Relaxed structures from a DFT study of a free-standing 2.99 nm thick (110) film of CoAl (Pm-3m); 15 atomic layers

They can include metastable forms, forms that only their symmetry keeps from distorting, and reference structures, such as a clean host or a free molecule. Many lattices were held, and may come from another functional.

A film (15 Al and 15 Co atoms), relaxed in PBEsol:
30
Lattice="2.8232 0 0 0 3.9926 0 0 0 42.9" pbc="T T F"
Al 1.412 1.996 7.369
Co 0 0 7.566
Al 1.412 0 9.469
Co 0 1.996 9.49
Co 0 0 11.483
Al 1.412 1.996 11.459
Al 1.412 0 13.462
Co 0 1.996 13.471
Co 0 0 15.463
Al 1.412 1.996 15.46
Al 1.412 0 17.457
Co 0 1.996 17.457
Co 0 0 19.454
Al 1.412 1.996 19.453
Al 1.412 0 21.45
Co 0 1.996 21.45
Co 0 0 23.446
Al 1.412 1.996 23.447
Al 1.412 0 25.443
Co 0 1.996 25.443
Co 0 0 27.437
Al 1.412 1.996 27.44
Al 1.412 0 29.438
Co 0 1.996 29.429
Co 0 0 31.417
Al 1.412 1.996 31.441
Al 1.412 0 33.431
Co 0 1.996 33.41
Co 0 0 35.334
Al 1.412 1.996 35.531
